CsRbHg2Bi2 (P4mm)

CsRbHg2Bi2 was built from CsMgBi (P4/nmm; itself a constructed crystal) by replacing 50% of the Cs by Rb in an ordered pattern, then replacing Mg by Hg.

r2SCAN: meta-GGA DFT (our DFT code), gave the structure
HSE06: hybrid DFT (our DFT code), relaxed for itself
PBEsol: plane-wave DFT (our DFT code), relaxed for itself
r2SCAN+SOC: meta-GGA DFT (our DFT code), relaxed for itself

Computing times, on virtual CPUs of a shared AMD EPYC server
Method | k-points | One run
r2SCAN (our DFT code) | 8×8×5 | 1.8 min on 1 CPU
r2SCAN (VASP) | 8×8×5 | not given
PBEsol (our DFT code) | 8×8×5 | 60 s on 1 CPU
r2SCAN+SOC (our DFT code) | 8×8×5 | 93 s on 2 CPUs
r2SCAN-L (VASP) | 8×8×5 | not given
HSE06 (our DFT code) | 8×8×5 | 55 s on 8 CPUs
HISS+SOC (our DFT code) | 8×8×5 | 5.2 min on 16 CPUs
One run is the wall time to compute the 6-atom cell from scratch, at fixed geometry with those k-points, plus any analysis of its bands, orbitals and charges, which differs between methods.

HSE06 tends to make a metal's bands too wide and its moments too large, so a GGA is often nearer to measurement. The density of states is a broadened average over interpolated bands, and can be 20% or more from the value at the Fermi level itself.

Property | r2SCAN | HSE06 | PBEsol | r2SCAN+SOC
Formation energy (eV/atom) | −0.331 | −0.299 | −0.288 | −0.389
Volume per atom (Å³) | 39.24 | 38.95 | 37.42 | 39.78
Bulk modulus (GPa) | n/a | n/a | 15 | n/a
Density of states at E_F (states/eV per atom) | 0.36 | 0.22 | 0.37 | 0.26
Shear modulus (GPa) | n/a | n/a | 6 | n/a
Debye temperature from elasticity (K) | n/a | n/a | 91 | n/a
Highest phonon at Γ (cm⁻¹) | 84 | 91 | 87 | n/a

It has no band gap in r2SCAN, and the states at the Fermi level are mainly Bi p. It has none in HSE06 or HISS+SOC either. Local-orbital LDA in the program SIESTA disagrees on the volume per atom, giving 33.48 Å³.

At 0 K, r2SCAN finds no imaginary vibration at the zone centre.

The crystal is tetragonal (P4mm). Its primitive cell in extended XYZ format, in Å:
6
Lattice="5.2532 0 0 0 5.2532 0 0 0 8.5326" pbc="T T T"
Hg 0 0 0.028
Hg 2.627 2.627 0.028
Rb 2.627 0 2.655
Cs 0 2.627 5.761
Bi 2.627 0 6.938
Bi 0 2.627 1.655